Relaxed structures from a DFT study of Cl substituting for Al at the Σ11 (113)[1-10] symmetric tilt grain boundary in L12 Al3Sc

They can include metastable forms and reference structures, such as a clean host or a free molecule. Learned potentials proposed many of the starting structures, and made any amorphous part.

A periodic cell (Al131ClSc44), relaxed in r2SCAN with the first 24 atoms held:
176
Lattice="11.5587 0 0 -2.8897 9.5839 0 0 0 27.6791" pbc="T T T"
Al 4.335 4.705 0
Al 10.114 4.705 0
Sc 1.445 4.833 0
Sc 7.224 4.833 0
Al 0.033 9.565 0
Al 2.856 9.565 0
Al 5.812 9.565 0
Al 8.636 9.565 0
Al -0.01 2.573 1.354
Al 2.9 2.573 1.354
Al 5.769 2.573 1.354
Al 8.679 2.573 1.354
Al 1.445 7.404 1.386
Al 7.224 7.404 1.386
Sc -1.445 7.397 1.471
Sc 4.335 7.397 1.471
Sc -1.445 7.397 26.208
Sc 4.335 7.397 26.208
Al -0.01 2.573 26.325
Al 2.9 2.573 26.325
Al 5.769 2.573 26.325
Al 8.679 2.573 26.325
Al 1.445 7.404 26.293
Al 7.224 7.404 26.293
Al 0.014 5.189 2.547
Al 2.885 5.189 2.549
Sc 4.337 0.408 2.609
Sc 10.117 0.408 2.615
Al 1.448 0.462 2.554
Al 7.228 0.461 2.551
Al 5.792 5.188 2.55
Al 8.665 5.19 2.55
Sc 1.449 3.043 3.83
Al 4.341 3.044 3.8
Sc 7.236 3.041 3.817
Al 10.124 3.045 3.797
Al 0.007 7.839 3.846
Al 2.893 7.835 3.847
Al 5.791 7.831 3.853
Al 8.673 7.839 3.853
Sc -1.431 5.655 5.029
Al 1.454 5.656 5.04
Sc 4.346 5.651 5.044
Al 0.012 0.864 5.069
Al 2.894 0.867 5.057
Al 5.796 0.864 5.053
Al 8.682 0.866 5.062
Al 7.238 5.65 5.051
Al 0.011 3.483 6.298
Al 2.899 3.483 6.285
Al 5.791 3.467 6.268
Al 8.696 3.478 6.282
Al -1.434 8.264 6.311
Sc 1.452 8.265 6.29
Al 4.346 8.256 6.311
Sc 7.235 8.26 6.314
Sc 1.476 1.304 7.534
Al 4.355 1.296 7.487
Sc 7.255 1.28 7.513
Al 10.142 1.295 7.539
Al 0.009 6.09 7.529
Al 2.896 6.082 7.527
Al 8.694 6.092 7.538
Al 5.791 6.068 7.559
Al 7.278 3.886 8.638
Al 2.909 8.682 8.749
Al 1.466 3.928 8.772
Sc 4.355 3.907 8.756
Sc 10.132 3.917 8.804
Al 0.03 8.719 8.767
Al 5.822 8.697 8.784
Al 8.688 8.696 8.778
Al 5.795 1.625 9.881
Al 0.052 1.742 9.974
Al 2.947 1.77 10.003
Al 8.696 1.752 10.02
Al -1.425 6.549 10.016
Al 4.31 6.543 10.011
Sc 7.213 6.466 10.046
Sc 1.447 6.561 9.999
Sc -1.418 9.185 11.223
Sc 4.35 9.178 11.224
Al 0.099 4.398 11.27
Al 2.871 4.42 11.257
Al 8.888 4.391 11.344
Al 1.47 9.146 11.305
Al 7.257 9.127 11.252
Cl 6.258 4.194 11.553
Sc 4.537 2.3 12.319
Sc 10.266 2.189 12.375
Al 1.593 2.2 12.471
Al -0.005 7.027 12.49
Al 2.912 7.019 12.496
Al 8.677 6.999 12.499
Al 5.779 7.121 12.573
Al 7.486 2.008 12.653
Al 5.825 0.028 13.85
Al 2.893 0.055 13.832
Al 0.071 0.015 13.854
Sc 1.438 4.782 13.853
Sc 7.21 4.772 13.89
Al -1.444 4.891 13.881
Al 5.821 9.531 13.887
Al 4.284 4.974 14.001
Al 1.372 2.204 15.228
Al -0.022 7.032 15.202
Al 8.666 7.04 15.21
Al 2.866 7.055 15.219
Sc 4.275 2.246 15.291
Al 7.148 2.233 15.312
Sc 10.037 2.194 15.313
Al 5.756 7.027 15.254
Al -0.018 4.411 16.406
Al 2.848 4.435 16.419
Al 5.759 4.423 16.442
Al 8.638 4.422 16.422
Al 7.209 9.147 16.437
Al 1.422 9.162 16.404
Sc -1.454 9.197 16.468
Sc 4.313 9.207 16.486
Al -0.027 1.766 17.696
Al 2.858 1.777 17.696
Al 5.739 1.77 17.708
Al 8.642 1.766 17.721
Al -1.462 6.561 17.663
Sc 1.421 6.57 17.695
Al 4.307 6.566 17.681
Sc 7.208 6.567 17.699
Al 1.418 3.946 18.907
Al 7.2 3.944 18.908
Sc 10.092 3.949 18.898
Sc 4.306 3.952 18.907
Al -0.015 8.739 18.92
Al 2.867 8.738 18.926
Al 5.763 8.736 18.931
Al 8.653 8.735 18.925
Sc 1.427 1.33 20.152
Al 4.313 1.335 20.167
Sc 7.203 1.329 20.16
Al 10.095 1.333 20.165
Al -0.021 6.118 20.158
Al 2.87 6.115 20.161
Al 5.759 6.116 20.163
Al 8.655 6.114 20.159
Al -0.016 3.508 21.385
Al 2.875 3.508 21.39
Al 5.762 3.509 21.388
Al 8.656 3.507 21.388
Al -1.458 8.29 21.375
Sc 1.43 8.297 21.384
Al 4.32 8.289 21.38
Sc 7.212 8.296 21.386
Al -0.007 0.888 22.619
Al 2.875 0.887 22.62
Al 5.771 0.887 22.621
Al 8.655 0.886 22.621
Sc -1.456 5.672 22.647
Al 1.432 5.678 22.638
Al 7.212 5.677 22.64
Sc 4.321 5.672 22.652
Al -0.004 7.854 23.832
Al 2.879 7.853 23.833
Al 5.774 7.854 23.832
Al 8.661 7.854 23.832
Sc 1.437 3.056 23.851
Al 4.326 3.057 23.878
Sc 7.216 3.056 23.85
Al 10.106 3.057 23.875
Sc 4.329 0.416 25.068
Sc 10.109 0.416 25.068
Al 1.441 0.471 25.127
Al 7.22 0.47 25.127
Al 0.003 5.192 25.129
Al 2.875 5.194 25.132
Al 5.782 5.192 25.131
Al 8.656 5.194 25.131

A periodic cell (Al131ClSc44), relaxed in r2SCAN with the first 24 atoms held:
176
Lattice="11.5587 0 0 -2.8897 9.5839 0 0 0 27.6791" pbc="T T T"
Al 4.335 4.705 0
Al 10.114 4.705 0
Sc 1.445 4.833 0
Sc 7.224 4.833 0
Al 0.033 9.565 0
Al 2.856 9.565 0
Al 5.812 9.565 0
Al 8.636 9.565 0
Al -0.01 2.573 1.354
Al 2.9 2.573 1.354
Al 5.769 2.573 1.354
Al 8.679 2.573 1.354
Al 1.445 7.404 1.386
Al 7.224 7.404 1.386
Sc -1.445 7.397 1.471
Sc 4.335 7.397 1.471
Sc -1.445 7.397 26.208
Sc 4.335 7.397 26.208
Al -0.01 2.573 26.325
Al 2.9 2.573 26.325
Al 5.769 2.573 26.325
Al 8.679 2.573 26.325
Al 1.445 7.404 26.293
Al 7.224 7.404 26.293
Al 1.448 0.465 2.547
Al 0.013 5.187 2.547
Sc 4.339 0.409 2.612
Sc 10.115 0.411 2.613
Al 7.227 0.463 2.563
Al 2.89 5.185 2.551
Al 5.79 5.185 2.558
Al 8.664 5.186 2.552
Sc 1.453 3.044 3.829
Al 4.342 3.038 3.813
Sc 7.228 3.042 3.845
Al 10.119 3.045 3.805
Al 0.009 7.84 3.844
Al 8.665 7.841 3.849
Al 2.896 7.838 3.851
Al 5.784 7.842 3.854
Sc 4.349 5.644 5.045
Sc -1.429 5.657 5.027
Al 1.462 5.654 5.045
Al 0.005 0.872 5.057
Al 2.899 0.869 5.06
Al 5.798 0.86 5.075
Al 8.664 0.876 5.076
Al 7.235 5.659 5.068
Al 0.015 3.485 6.292
Al 2.91 3.476 6.307
Al 5.788 3.468 6.334
Al 8.696 3.481 6.297
Al -1.44 8.261 6.298
Sc 1.444 8.252 6.289
Al 4.338 8.274 6.308
Sc 7.222 8.29 6.303
Sc 1.448 1.284 7.509
Al 4.302 1.274 7.479
Al 10.129 1.318 7.507
Al 0.012 6.08 7.525
Al 2.925 6.075 7.537
Al 5.776 6.11 7.542
Al 8.705 6.124 7.52
Sc 7.206 1.315 7.618
Al 7.344 4.067 8.707
Al 2.876 8.626 8.735
Al 1.495 3.906 8.77
Sc 4.416 3.86 8.842
Sc 10.155 3.92 8.798
Al 0.002 8.677 8.756
Al 5.773 8.726 8.782
Al 8.671 8.712 8.766
Al 0.095 1.749 9.982
Al 2.867 1.692 9.954
Al 8.885 1.747 10.017
Al -1.422 6.519 10.034
Sc 1.469 6.502 9.996
Al 4.355 6.557 10.024
Sc 7.243 6.561 10.011
Cl 6.151 1.964 10.135
Sc -1.429 9.149 11.222
Sc 4.316 9.271 11.203
Al 0.07 4.393 11.281
Al 2.954 4.362 11.287
Al 8.681 4.37 11.302
Al 1.418 9.029 11.299
Al 7.256 9.12 11.303
Al 5.807 4.605 11.404
Sc 4.548 2.159 12.22
Sc 10.265 2.191 12.375
Al 1.599 2.167 12.474
Al 0.016 6.996 12.489
Al 2.952 7.001 12.469
Al 8.712 6.997 12.49
Al 5.776 7.092 12.512
Al 7.475 2.171 12.776
Al 0.065 0.011 13.847
Al 2.888 0.02 13.824
Al 5.827 0.041 13.829
Sc 1.458 4.751 13.836
Al -1.436 4.877 13.845
Sc 7.234 4.78 13.884
Al 4.344 4.902 13.854
Al 5.805 9.561 13.87
Al 1.361 2.193 15.222
Al -0.02 7.007 15.194
Al 2.891 7.032 15.181
Al 5.754 7.021 15.22
Al 8.672 7.031 15.204
Sc 4.269 2.208 15.272
Sc 10.013 2.203 15.302
Al 7.147 2.256 15.396
Al -0.021 4.399 16.39
Al 2.856 4.409 16.395
Al 5.743 4.422 16.413
Al 8.644 4.429 16.426
Al 1.426 9.138 16.389
Al 7.211 9.137 16.406
Sc -1.45 9.185 16.456
Sc 4.316 9.193 16.46
Al 5.728 1.749 17.708
Al -0.032 1.754 17.681
Al 2.862 1.762 17.685
Al 8.643 1.757 17.718
Al -1.459 6.554 17.66
Sc 1.431 6.551 17.672
Al 4.313 6.558 17.659
Sc 7.208 6.558 17.687
Al 1.422 3.933 18.889
Sc 4.306 3.943 18.891
Al 7.2 3.932 18.895
Sc 10.097 3.94 18.894
Al -0.009 8.727 18.907
Al 2.869 8.726 18.91
Al 5.765 8.728 18.913
Al 8.653 8.727 18.912
Sc 1.428 1.321 20.142
Al -0.015 6.108 20.147
Al 2.87 6.106 20.149
Al 5.762 6.106 20.15
Al 4.313 1.327 20.16
Sc 7.204 1.32 20.153
Al 10.096 1.326 20.163
Al 8.655 6.107 20.152
Al -0.013 3.503 21.378
Al 2.875 3.501 21.38
Al 5.763 3.503 21.379
Al 8.656 3.502 21.381
Al -1.456 8.282 21.366
Sc 1.432 8.29 21.375
Al 4.32 8.282 21.37
Sc 7.211 8.29 21.376
Al -0.007 0.882 22.613
Al 2.876 0.882 22.612
Al 5.771 0.882 22.615
Al 8.656 0.881 22.616
Sc -1.454 5.667 22.642
Al 1.434 5.674 22.632
Sc 4.323 5.668 22.641
Al 7.214 5.674 22.634
Sc 1.437 3.053 23.846
Sc 7.217 3.052 23.847
Al -0.004 7.849 23.827
Al 2.88 7.849 23.828
Al 5.775 7.85 23.828
Al 8.661 7.85 23.828
Al 4.326 3.054 23.871
Al 10.106 3.053 23.872
Sc 4.329 0.414 25.063
Sc 10.109 0.414 25.066
Al 1.44 0.469 25.124
Al 7.22 0.469 25.124
Al 0.004 5.191 25.127
Al 2.876 5.193 25.128
Al 5.783 5.191 25.127
Al 8.655 5.193 25.128

A slab (Al131ClSc44), relaxed in r2SCAN with the first 24 atoms held:
176
Lattice="11.5587 0 0 -2.8897 9.5839 0 0 0 39.16" pbc="T T F"
Sc -1.445 7.403 18.724
Sc 4.334 7.403 18.724
Al -0.007 2.579 18.839
Al 2.896 2.579 18.839
Al 5.773 2.579 18.839
Al 8.675 2.579 18.839
Al 1.444 7.412 18.81
Al 7.224 7.412 18.81
Al 4.334 4.71 20.189
Al 10.114 4.71 20.189
Sc 1.444 4.84 20.193
Sc 7.224 4.84 20.193
Al 0.034 9.574 20.193
Al 2.855 9.574 20.193
Al 5.814 9.574 20.193
Al 8.635 9.574 20.193
Al -0.008 2.581 21.546
Al 2.897 2.581 21.546
Al 5.772 2.581 21.546
Al 8.677 2.581 21.546
Al 1.444 7.412 21.581
Al 7.224 7.412 21.581
Sc -1.445 7.401 21.663
Sc 4.334 7.401 21.663
Cl 3.764 3.912 5.315
Sc 1.65 4.658 6.482
Sc 7.235 4.743 6.502
Al -1.4 4.971 6.515
Al 5.667 0.017 6.585
Al 5.848 9.545 6.59
Al 0.059 9.573 6.597
Al 8.583 9.566 6.599
Al 7.193 2.134 7.549
Sc 4.273 2.403 7.465
Al 1.398 2.107 7.647
Al 0.064 6.969 7.614
Al 8.668 6.976 7.619
Sc 10.091 2.24 7.664
Al 2.868 7.02 7.689
Al 5.793 6.98 7.66
Al 0.011 4.368 8.918
Al 5.779 4.386 8.916
Al 8.68 4.373 8.929
Al 2.881 4.375 8.992
Sc -1.451 9.109 8.991
Sc 4.336 9.125 8.981
Al 7.212 9.141 8.989
Al 1.443 9.155 8.962
Al 2.886 1.76 10.134
Al 5.777 1.77 10.112
Al 8.646 1.764 10.146
Al -1.437 6.511 10.117
Al 0.012 1.765 10.153
Sc 1.443 6.527 10.241
Al 4.337 6.539 10.172
Sc 7.23 6.524 10.228
Al 1.447 3.918 11.419
Sc 4.342 3.935 11.42
Al 7.221 3.925 11.407
Sc 10.11 3.924 11.419
Al -0.001 8.71 11.422
Al 2.894 8.724 11.426
Al 5.77 8.714 11.434
Al 8.672 8.707 11.426
Sc 1.443 1.312 12.645
Al 4.333 1.318 12.632
Sc 7.223 1.328 12.643
Al 10.111 1.318 12.65
Al -0.003 6.091 12.67
Al 2.896 6.1 12.675
Al 5.779 6.103 12.673
Al 8.674 6.095 12.669
Al -0.004 3.488 13.894
Al 2.893 3.49 13.888
Al 5.775 3.493 13.89
Al 8.672 3.493 13.895
Al -1.444 8.282 13.897
Sc 1.446 8.291 13.878
Al 4.335 8.289 13.895
Sc 7.227 8.29 13.887
Al 0.002 0.882 15.122
Al 2.888 0.882 15.118
Al 5.782 0.884 15.119
Al 8.667 0.885 15.12
Al 1.446 5.67 15.143
Al 7.225 5.671 15.145
Sc -1.444 5.661 15.162
Sc 4.335 5.663 15.164
Al 0.001 7.851 16.342
Al 2.887 7.851 16.341
Al 5.781 7.852 16.343
Al 8.667 7.851 16.344
Sc 1.446 3.051 16.357
Al 4.335 3.052 16.384
Sc 7.223 3.052 16.358
Al 10.114 3.05 16.384
Sc 4.334 0.419 17.575
Sc 10.114 0.418 17.576
Al 1.445 0.47 17.632
Al 7.224 0.47 17.633
Al 0.009 5.195 17.64
Al 2.881 5.196 17.641
Al 5.788 5.196 17.641
Al 8.66 5.196 17.641
Al 0.009 5.196 22.746
Al 2.88 5.197 22.745
Al 5.789 5.197 22.746
Al 8.659 5.197 22.745
Sc 4.335 0.419 22.807
Sc 10.114 0.42 22.807
Al 1.445 0.47 22.753
Al 7.224 0.47 22.754
Sc 1.445 3.051 24.02
Al 4.335 3.053 24.006
Sc 7.224 3.051 24.02
Al 10.114 3.053 24.007
Al 0.001 7.854 24.05
Al 2.888 7.854 24.05
Al 5.78 7.854 24.05
Al 8.667 7.854 24.05
Sc -1.445 5.668 25.232
Al 1.445 5.673 25.228
Sc 4.335 5.668 25.232
Al 7.224 5.673 25.229
Al 0.004 0.879 25.263
Al 2.886 0.88 25.264
Al 5.783 0.879 25.263
Al 8.665 0.88 25.264
Al 0.005 3.493 26.49
Al 2.885 3.493 26.49
Al 5.784 3.493 26.49
Al 8.665 3.493 26.49
Al -1.445 8.278 26.523
Sc 1.445 8.29 26.511
Al 4.335 8.278 26.523
Sc 7.224 8.29 26.511
Sc 1.445 1.318 27.739
Al 4.334 1.319 27.719
Sc 7.224 1.318 27.739
Al 10.114 1.319 27.719
Al 0.007 6.089 27.718
Al 2.883 6.089 27.718
Al 5.787 6.089 27.718
Al 8.663 6.089 27.718
Sc 4.334 3.908 28.937
Sc 10.113 3.908 28.937
Al 1.445 3.902 29.031
Al 7.224 3.902 29.03
Al 0.012 8.73 29.003
Al 2.877 8.73 29.004
Al 5.792 8.73 29.003
Al 8.656 8.73 29.004
Al 0 1.753 30.218
Al 2.889 1.753 30.219
Al 5.779 1.753 30.218
Al 8.669 1.753 30.22
Al -1.445 6.541 30.157
Sc 1.445 6.509 30.168
Al 4.335 6.541 30.157
Sc 7.224 6.509 30.168
Al -0.025 4.38 31.532
Al 2.914 4.38 31.531
Al 5.754 4.38 31.532
Al 8.693 4.38 31.531
Sc -1.445 9.216 31.492
Sc 4.334 9.216 31.492
Al 1.445 9.074 31.6
Al 7.224 9.074 31.601
Al 1.445 2.37 32.604
Al 7.224 2.37 32.603
Al -0.083 6.944 32.563
Al 2.972 6.943 32.561
Al 5.695 6.943 32.563
Al 8.752 6.943 32.561
Sc 4.334 2.117 32.66
Sc 10.114 2.117 32.66

A slab (Al131ClSc44), relaxed in r2SCAN with the first 24 atoms held:
176
Lattice="11.5587 0 0 -2.8897 9.5839 0 0 0 39.16" pbc="T T F"
Sc -1.445 7.403 18.724
Sc 4.334 7.403 18.724
Al -0.007 2.579 18.839
Al 2.896 2.579 18.839
Al 5.773 2.579 18.839
Al 8.675 2.579 18.839
Al 1.444 7.412 18.81
Al 7.224 7.412 18.81
Al 4.334 4.71 20.189
Al 10.114 4.71 20.189
Sc 1.444 4.84 20.193
Sc 7.224 4.84 20.193
Al 0.034 9.574 20.193
Al 2.855 9.574 20.193
Al 5.814 9.574 20.193
Al 8.635 9.574 20.193
Al -0.008 2.581 21.546
Al 2.897 2.581 21.546
Al 5.772 2.581 21.546
Al 8.677 2.581 21.546
Al 1.444 7.412 21.581
Al 7.224 7.412 21.581
Sc -1.445 7.401 21.663
Sc 4.334 7.401 21.663
Cl 9.843 0.88 5.231
Sc 7.208 4.714 6.501
Sc 1.425 4.751 6.5
Al -1.464 4.965 6.525
Al 4.308 4.981 6.543
Al 5.477 9.401 6.501
Al 2.798 9.581 6.509
Al 0.125 9.537 6.639
Sc 10.088 2.168 7.531
Al 5.807 6.948 7.626
Al -0.037 7.007 7.572
Al 2.85 6.999 7.63
Al 1.454 2.176 7.721
Al 7.19 2.16 7.731
Sc 4.324 2.261 7.689
Al 8.637 6.96 7.655
Al -0.041 4.348 8.914
Al 2.868 4.371 8.938
Al 5.755 4.382 8.943
Al 8.687 4.364 8.924
Al 7.244 9.12 8.904
Sc -1.439 9.135 8.976
Sc 4.356 9.133 8.994
Al 1.474 9.16 8.995
Al -0.008 1.746 10.119
Al -1.457 6.515 10.131
Al 4.325 6.527 10.146
Al 2.88 1.76 10.169
Al 5.785 1.758 10.176
Al 8.678 1.753 10.154
Sc 1.423 6.526 10.199
Sc 7.216 6.519 10.221
Al 1.44 3.918 11.416
Sc 4.331 3.933 11.423
Al 7.23 3.921 11.425
Sc 10.117 3.921 11.421
Al -0.011 8.707 11.425
Al 2.894 8.711 11.43
Al 5.786 8.713 11.42
Al 8.667 8.712 11.414
Sc 1.443 1.314 12.644
Al 10.116 1.313 12.642
Al 4.335 1.316 12.659
Sc 7.227 1.319 12.652
Al -0.003 6.094 12.659
Al 2.891 6.1 12.661
Al 5.773 6.101 12.668
Al 8.674 6.099 12.662
Al -0.002 3.491 13.89
Al 2.889 3.492 13.894
Al 5.777 3.494 13.897
Al 8.672 3.494 13.895
Al -1.446 8.281 13.887
Sc 1.442 8.286 13.883
Al 4.336 8.282 13.892
Sc 7.224 8.291 13.882
Al 0.004 0.881 15.122
Al 2.886 0.882 15.122
Al 5.781 0.882 15.122
Al 8.668 0.883 15.122
Al 1.446 5.669 15.141
Al 7.224 5.67 15.141
Sc -1.443 5.662 15.16
Sc 4.334 5.663 15.163
Al 2.886 7.849 16.341
Al 8.666 7.849 16.341
Al 0.001 7.851 16.34
Al 5.781 7.85 16.342
Sc 1.444 3.053 16.358
Al 4.334 3.051 16.385
Sc 7.225 3.052 16.36
Al 10.115 3.052 16.386
Sc 4.335 0.418 17.576
Sc 10.113 0.418 17.576
Al 1.445 0.47 17.632
Al 7.224 0.47 17.633
Al 0.009 5.195 17.64
Al 2.88 5.196 17.641
Al 5.789 5.197 17.64
Al 8.66 5.197 17.641
Al 0.009 5.197 22.746
Al 2.88 5.197 22.745
Al 5.789 5.197 22.746
Al 8.659 5.197 22.745
Sc 4.334 0.419 22.807
Sc 10.114 0.419 22.807
Al 1.444 0.469 22.754
Al 7.224 0.469 22.754
Sc 1.445 3.051 24.02
Al 4.335 3.053 24.006
Sc 7.224 3.051 24.02
Al 10.114 3.052 24.006
Al 8.667 7.854 24.05
Al 0.001 7.854 24.05
Al 2.888 7.854 24.05
Al 5.78 7.854 24.05
Sc -1.445 5.668 25.231
Al 1.445 5.673 25.229
Sc 4.335 5.667 25.232
Al 7.224 5.673 25.229
Al 0.004 0.879 25.263
Al 2.886 0.879 25.264
Al 5.783 0.879 25.263
Al 8.665 0.879 25.264
Al 0.005 3.493 26.49
Al 2.885 3.493 26.49
Al 5.784 3.493 26.49
Al 8.665 3.493 26.49
Al -1.444 8.278 26.523
Sc 1.445 8.29 26.511
Al 4.335 8.278 26.523
Sc 7.224 8.29 26.511
Sc 1.445 1.318 27.739
Al 4.334 1.319 27.719
Sc 7.224 1.318 27.739
Al 10.114 1.319 27.719
Al 0.008 6.089 27.718
Al 2.884 6.089 27.718
Al 5.787 6.088 27.718
Al 8.663 6.088 27.717
Sc 4.334 3.908 28.937
Sc 10.114 3.908 28.937
Al 1.445 3.902 29.03
Al 7.224 3.902 29.03
Al 0.012 8.729 29.002
Al 2.877 8.729 29.004
Al 5.792 8.73 29.002
Al 8.656 8.729 29.004
Al 0 1.753 30.218
Al 2.889 1.752 30.219
Al 5.779 1.753 30.218
Al 8.669 1.752 30.219
Al -1.445 6.54 30.157
Sc 1.445 6.509 30.168
Al 4.335 6.54 30.157
Sc 7.224 6.509 30.168
Al -0.025 4.38 31.532
Al 2.914 4.38 31.531
Al 5.755 4.38 31.532
Al 8.694 4.38 31.531
Sc -1.445 9.215 31.492
Sc 4.335 9.215 31.492
Al 1.445 9.074 31.601
Al 7.224 9.074 31.6
Al 1.445 2.369 32.603
Al 7.225 2.369 32.603
Al -0.083 6.943 32.563
Al 2.973 6.942 32.561
Al 5.696 6.943 32.563
Al 8.752 6.942 32.561
Sc 4.334 2.116 32.66
Sc 10.114 2.116 32.66

A slab (Al131ClSc44), relaxed in r2SCAN with the first 24 atoms held:
176
Lattice="11.5587 0 0 -2.8897 9.5839 0 0 0 39.16" pbc="T T F"
Sc -1.445 7.403 18.724
Sc 4.334 7.403 18.724
Al -0.007 2.579 18.839
Al 2.896 2.579 18.839
Al 5.773 2.579 18.839
Al 8.675 2.579 18.839
Al 1.444 7.412 18.81
Al 7.224 7.412 18.81
Al 4.334 4.71 20.189
Al 10.114 4.71 20.189
Sc 1.444 4.84 20.193
Sc 7.224 4.84 20.193
Al 0.034 9.574 20.193
Al 2.855 9.574 20.193
Al 5.814 9.574 20.193
Al 8.635 9.574 20.193
Al -0.008 2.581 21.546
Al 2.897 2.581 21.546
Al 5.772 2.581 21.546
Al 8.677 2.581 21.546
Al 1.444 7.412 21.581
Al 7.224 7.412 21.581
Sc -1.445 7.401 21.663
Sc 4.334 7.401 21.663
Cl 0.474 2.427 5.507
Al 8.57 0.007 6.504
Sc 1.353 4.697 6.46
Sc 7.186 4.737 6.498
Al 4.283 4.988 6.529
Al 10.008 5.088 6.529
Al 2.892 9.579 6.598
Al 0.209 9.551 6.675
Sc 10.158 2.262 7.455
Al -0.03 7.03 7.57
Al 2.834 6.99 7.621
Al 5.752 7.008 7.606
Al 7.245 2.142 7.669
Sc 4.38 2.256 7.715
Al 8.599 7.016 7.658
Al 1.565 2.122 7.785
Al 7.23 9.157 8.813
Al -0.033 4.361 8.909
Al 2.869 4.376 8.918
Al 5.76 4.401 8.945
Al 8.672 4.38 8.919
Sc -1.424 9.139 8.986
Al 1.477 9.16 9.034
Sc 4.317 9.112 9.053
Al -0.014 1.743 10.09
Al 8.683 1.756 10.112
Al -1.464 6.52 10.121
Al 2.921 1.744 10.211
Al 5.805 1.77 10.183
Sc 1.424 6.525 10.207
Al 4.326 6.52 10.157
Sc 7.208 6.543 10.209
Al 1.439 3.913 11.402
Sc 4.336 3.933 11.428
Al 7.23 3.933 11.417
Sc 10.117 3.921 11.405
Al -0.008 8.704 11.441
Al 5.791 8.717 11.423
Al 8.661 8.719 11.406
Al 2.892 8.705 11.457
Sc 1.438 1.312 12.641
Sc 7.234 1.323 12.644
Al 10.115 1.316 12.641
Al 4.34 1.315 12.667
Al -0.009 6.093 12.659
Al 2.889 6.095 12.667
Al 5.775 6.101 12.67
Al 8.671 6.101 12.658
Al -0.003 3.49 13.884
Al 2.891 3.488 13.896
Al 5.779 3.495 13.899
Al 8.674 3.495 13.889
Al -1.448 8.281 13.887
Sc 1.441 8.282 13.89
Al 4.337 8.283 13.897
Sc 7.227 8.293 13.882
Al 0.002 0.883 15.121
Al 2.886 0.881 15.123
Al 5.784 0.88 15.126
Al 8.667 0.883 15.121
Al 1.445 5.666 15.142
Al 7.225 5.671 15.139
Sc -1.444 5.663 15.158
Sc 4.333 5.66 15.165
Al 0.001 7.849 16.343
Al 2.887 7.85 16.343
Al 5.781 7.852 16.341
Al 8.667 7.851 16.34
Al 4.335 3.05 16.385
Sc 1.444 3.053 16.356
Sc 7.226 3.053 16.358
Al 10.114 3.051 16.383
Sc 4.333 0.417 17.579
Sc 10.113 0.418 17.579
Al 1.444 0.471 17.634
Al 7.224 0.47 17.634
Al 0.009 5.194 17.639
Al 2.88 5.195 17.643
Al 5.788 5.195 17.642
Al 8.66 5.197 17.64
Al 0.009 5.196 22.746
Al 2.879 5.197 22.745
Al 5.789 5.197 22.745
Al 8.659 5.198 22.745
Sc 4.334 0.419 22.806
Sc 10.114 0.419 22.807
Al 1.445 0.47 22.754
Al 7.224 0.47 22.753
Sc 1.445 3.051 24.02
Al 4.335 3.053 24.006
Sc 7.225 3.051 24.02
Al 10.114 3.053 24.006
Al 8.667 7.854 24.05
Al 0.001 7.854 24.051
Al 2.888 7.854 24.05
Al 5.78 7.854 24.05
Sc -1.445 5.668 25.232
Al 1.445 5.673 25.229
Sc 4.335 5.668 25.232
Al 7.224 5.673 25.229
Al 0.004 0.879 25.263
Al 2.886 0.879 25.263
Al 5.783 0.879 25.263
Al 8.665 0.88 25.264
Al 0.005 3.493 26.49
Al 2.885 3.493 26.49
Al 5.785 3.493 26.489
Al 8.665 3.493 26.49
Al -1.444 8.278 26.523
Sc 1.445 8.29 26.511
Al 4.335 8.278 26.522
Sc 7.224 8.291 26.511
Sc 1.445 1.318 27.739
Al 4.335 1.319 27.719
Sc 7.224 1.318 27.739
Al 10.114 1.319 27.719
Al 0.008 6.089 27.718
Al 2.884 6.089 27.717
Al 5.787 6.089 27.718
Al 8.663 6.089 27.717
Sc 4.334 3.908 28.937
Sc 10.114 3.908 28.937
Al 1.445 3.902 29.03
Al 7.224 3.902 29.03
Al 0.013 8.73 29.002
Al 2.877 8.73 29.004
Al 5.792 8.73 29.002
Al 8.656 8.73 29.004
Al 0 1.753 30.218
Al 2.889 1.753 30.219
Al 5.779 1.753 30.218
Al 8.669 1.753 30.219
Al -1.444 6.541 30.157
Sc 1.445 6.509 30.168
Al 4.335 6.541 30.157
Sc 7.224 6.509 30.168
Al -0.025 4.38 31.532
Al 2.914 4.38 31.531
Al 5.755 4.38 31.532
Al 8.694 4.38 31.531
Sc -1.445 9.216 31.492
Sc 4.335 9.215 31.492
Al 1.445 9.074 31.6
Al 7.224 9.074 31.6
Al 1.445 2.37 32.603
Al 7.225 2.369 32.603
Al -0.083 6.944 32.563
Al 2.973 6.943 32.561
Al 5.696 6.943 32.563
Al 8.752 6.943 32.561
Sc 4.334 2.117 32.659
Sc 10.114 2.117 32.66
